Relaxed structures: F-43m BN(110) on Pna21 CdP2(100)

6 cells of BN(110) on 2 of CdP2(100), with [1-10] along [001]; the film is strained by +1.2% and −0.2% in the plane and +0.2% along its normal. The learned potential PET-MAD placed the film on the substrate, for up to three pairs of terminations. DFT then relaxed up to 6 Å on each side of the interface, with the rest of the substrate held and the rest of the film rigid, and the same atoms of each slab alone.

The interface (66 B, 16 Cd, 66 N and 32 P atoms), relaxed in r2SCAN+rVV10:
180
Lattice="5.1701 0 0 0 10.8047 0 0 0 46.08" pbc="T T F"
P 4.522 2.499 6.659
P 4.522 7.901 6.659
Cd 2.795 0.645 6.944
Cd 2.795 6.047 6.944
P 3.411 3.843 7.951
P 3.411 9.245 7.951
P 0.71 1.497 8.104
P 0.71 6.899 8.104
P 1.788 3.017 9.21
P 1.788 8.42 9.21
Cd 0.014 4.845 9.55
Cd 0.014 10.248 9.55
Cd 2.588 2.16 11.443
Cd 2.588 7.562 11.443
P 4.375 0.318 11.778
P 4.375 5.72 11.778
P 3.357 4.176 12.902
P 3.357 9.579 12.902
P 0.772 1.226 13.026
P 0.772 6.628 13.026
P 1.79 5.085 14.15
P 1.79 10.487 14.15
Cd 0.003 3.242 14.485
Cd 0.003 8.645 14.485
Cd 2.588 0.541 16.403
Cd 2.588 5.944 16.403
P 4.375 2.384 16.738
P 4.375 7.786 16.738
P 3.357 3.927 17.861
P 3.357 9.33 17.861
P 0.772 1.475 17.986
P 0.772 6.878 17.986
P 1.79 3.019 19.11
P 1.79 8.421 19.11
Cd 0.003 4.861 19.445
Cd 0.003 10.264 19.445
Cd 2.644 2.099 21.296
Cd 2.489 7.647 21.442
P 4.288 5.804 21.636
P 4.372 0.247 21.729
P 3.226 4.219 22.676
P 0.798 1.223 22.88
P 0.705 6.595 22.979
P 3.307 9.637 22.984
Cd 0.013 3.295 24.017
P 1.804 5.11 24.096
P 1.793 10.676 24.22
Cd 0.113 8.7 24.301
N 0.416 2.565 26.533
N 3.01 2.557 26.54
N 0.403 9.667 26.544
B 1.74 10.426 26.516
N 0.432 6.138 26.586
N 3.025 6.147 26.609
N 3.03 9.663 26.558
B 1.724 3.226 26.742
B 4.289 3.218 26.776
B 1.726 6.797 26.794
B 4.31 6.794 26.802
B 4.289 10.345 26.754
N 1.712 0.677 27.732
B 0.428 1.547 27.741
B 2.999 1.55 27.735
N 4.302 0.673 27.763
N 1.716 4.293 27.802
N 4.304 4.294 27.812
B 0.426 5.171 27.792
B 3.014 5.169 27.794
N 1.715 7.894 27.817
N 4.308 7.887 27.83
B 0.424 8.767 27.802
B 3.011 8.764 27.791
N 0.425 2.461 29.091
N 3.008 2.457 29.091
B 1.719 3.358 29.11
B 4.301 3.356 29.115
N 0.425 6.07 29.116
N 3.009 6.067 29.119
B 1.718 6.965 29.125
B 4.301 6.964 29.126
N 0.428 9.68 29.099
N 3.009 9.677 29.102
B 1.72 10.578 29.075
B 4.301 10.568 29.11
N 1.717 0.671 30.373
N 4.302 0.671 30.373
B 0.425 1.57 30.373
B 3.01 1.57 30.373
N 1.717 4.273 30.373
N 4.302 4.273 30.373
B 0.425 5.172 30.373
B 3.01 5.172 30.373
N 1.717 7.874 30.373
N 4.302 7.874 30.373
B 0.425 8.774 30.373
B 3.01 8.774 30.373
N 0.425 2.472 31.652
N 3.01 2.472 31.652
B 1.718 3.371 31.652
B 4.303 3.371 31.652
N 0.425 6.073 31.652
N 3.01 6.073 31.652
B 1.718 6.973 31.652
B 4.303 6.973 31.652
N 0.425 9.675 31.652
N 3.01 9.675 31.652
B 1.718 10.574 31.652
B 4.303 10.574 31.652
N 1.717 0.671 32.931
N 4.302 0.671 32.931
B 0.425 1.57 32.931
B 3.01 1.57 32.931
N 1.717 4.273 32.931
N 4.302 4.273 32.931
B 0.425 5.172 32.931
B 3.01 5.172 32.931
N 1.717 7.874 32.931
N 4.302 7.874 32.931
B 0.425 8.774 32.931
B 3.01 8.774 32.931
N 0.425 2.472 34.209
N 3.01 2.472 34.209
B 1.718 3.371 34.209
B 4.303 3.371 34.209
N 0.425 6.073 34.209
N 3.01 6.073 34.209
B 1.718 6.973 34.209
B 4.303 6.973 34.209
N 0.425 9.675 34.209
N 3.01 9.675 34.209
B 1.718 10.574 34.209
B 4.303 10.574 34.209
N 1.717 0.671 35.488
N 4.302 0.671 35.488
B 0.425 1.57 35.488
B 3.01 1.57 35.488
N 1.717 4.273 35.488
N 4.302 4.273 35.488
B 0.425 5.172 35.488
B 3.01 5.172 35.488
N 1.717 7.874 35.488
N 4.302 7.874 35.488
B 0.425 8.774 35.488
B 3.01 8.774 35.488
B 1.718 3.367 36.741
B 4.303 3.367 36.741
B 1.718 6.968 36.741
B 4.303 6.968 36.741
B 1.718 10.57 36.741
B 4.303 10.57 36.741
N 0.424 2.47 36.758
N 3.009 2.47 36.758
N 0.424 6.072 36.758
N 3.009 6.072 36.758
N 0.424 9.674 36.758
N 3.009 9.674 36.758
N 1.717 0.692 38.066
N 4.302 0.692 38.066
B 0.425 1.567 38.082
B 3.01 1.567 38.082
N 1.717 4.293 38.066
N 4.302 4.293 38.066
B 0.425 5.168 38.082
B 3.01 5.168 38.082
N 1.717 7.895 38.066
N 4.302 7.895 38.066
B 0.425 8.77 38.082
B 3.01 8.77 38.082
B 1.717 3.179 39.089
B 4.302 3.179 39.089
B 1.717 6.781 39.089
B 4.302 6.781 39.089
B 1.717 10.383 39.089
B 4.302 10.383 39.089
N 0.425 2.532 39.306
N 3.01 2.532 39.306
N 0.425 6.134 39.306
N 3.01 6.134 39.306
N 0.425 9.735 39.306
N 3.01 9.735 39.306

The strained slab of F-43m BN(110) alone (66 B and 66 N atoms), relaxed in r2SCAN+rVV10:
132
Lattice="5.1701 0 0 0 10.8047 0 0 0 25.92" pbc="T T F"
N 0.317 2.534 6.576
N 2.9 2.536 6.581
N 0.316 6.137 6.583
N 2.901 6.137 6.581
N 0.317 9.741 6.581
N 2.9 9.741 6.588
B 1.607 3.195 6.786
B 4.194 3.193 6.785
B 1.609 6.795 6.788
B 4.194 6.793 6.789
B 1.608 10.398 6.792
B 4.194 10.396 6.795
N 1.608 0.696 7.823
N 4.193 0.698 7.824
B 0.315 1.569 7.793
B 2.9 1.569 7.799
N 1.608 4.299 7.817
N 4.193 4.297 7.818
B 0.315 5.171 7.8
B 2.901 5.171 7.796
N 1.605 7.899 7.818
N 4.196 7.897 7.821
B 0.316 8.777 7.799
B 2.9 8.769 7.801
N 0.318 2.475 9.13
N 2.903 2.477 9.134
B 1.611 3.376 9.141
B 4.195 3.375 9.141
N 0.318 6.079 9.134
N 2.901 6.079 9.13
B 1.609 6.978 9.142
B 4.195 6.975 9.144
N 0.318 9.684 9.134
N 2.902 9.678 9.132
B 1.613 10.577 9.144
B 4.192 10.577 9.143
N 1.609 0.684 10.403
N 4.194 0.684 10.403
B 0.317 1.583 10.403
B 2.902 1.583 10.403
N 1.609 4.285 10.403
N 4.194 4.285 10.403
B 0.317 5.185 10.403
B 2.902 5.185 10.403
N 1.609 7.887 10.403
N 4.194 7.887 10.403
B 0.317 8.786 10.403
B 2.902 8.786 10.403
N 0.316 2.485 11.682
N 2.901 2.485 11.682
B 1.609 3.384 11.682
B 4.194 3.384 11.682
N 0.316 6.086 11.682
N 2.901 6.086 11.682
B 1.609 6.986 11.682
B 4.194 6.986 11.682
N 0.316 9.688 11.682
N 2.901 9.688 11.682
B 1.609 10.587 11.682
B 4.194 10.587 11.682
N 1.609 0.684 12.961
N 4.194 0.684 12.961
B 0.317 1.583 12.961
B 2.902 1.583 12.961
N 1.609 4.285 12.961
N 4.194 4.285 12.961
B 0.317 5.185 12.961
B 2.902 5.185 12.961
N 1.609 7.887 12.961
N 4.194 7.887 12.961
B 0.317 8.786 12.961
B 2.902 8.786 12.961
N 0.316 2.485 14.239
N 2.901 2.485 14.239
B 1.609 3.384 14.239
B 4.194 3.384 14.239
N 0.316 6.086 14.239
N 2.901 6.086 14.239
B 1.609 6.986 14.239
B 4.194 6.986 14.239
N 0.316 9.688 14.239
N 2.901 9.688 14.239
B 1.609 10.587 14.239
B 4.194 10.587 14.239
N 1.609 0.684 15.518
N 4.194 0.684 15.518
B 0.317 1.583 15.518
B 2.902 1.583 15.518
N 1.609 4.285 15.518
N 4.194 4.285 15.518
B 0.317 5.185 15.518
B 2.902 5.185 15.518
N 1.609 7.887 15.518
N 4.194 7.887 15.518
B 0.317 8.786 15.518
B 2.902 8.786 15.518
N 0.316 2.483 16.788
N 2.901 2.483 16.788
B 1.61 3.38 16.771
B 4.195 3.38 16.771
N 0.316 6.085 16.788
N 2.901 6.085 16.788
B 1.61 6.981 16.771
B 4.195 6.981 16.771
N 0.316 9.687 16.788
N 2.901 9.687 16.788
B 1.61 10.583 16.771
B 4.195 10.583 16.771
N 1.608 0.705 18.096
N 4.193 0.705 18.096
B 0.316 1.58 18.112
B 2.901 1.58 18.112
N 1.608 4.306 18.096
N 4.193 4.306 18.096
B 0.316 5.181 18.112
B 2.901 5.181 18.112
N 1.608 7.908 18.096
N 4.193 7.908 18.096
B 0.316 8.783 18.112
B 2.901 8.783 18.112
B 1.609 3.192 19.119
B 4.194 3.192 19.119
B 1.609 6.794 19.119
B 4.194 6.794 19.119
B 1.609 10.396 19.119
B 4.194 10.396 19.119
N 0.316 2.545 19.336
N 2.901 2.545 19.336
N 0.316 6.147 19.336
N 2.901 6.147 19.336
N 0.316 9.748 19.336
N 2.901 9.748 19.336
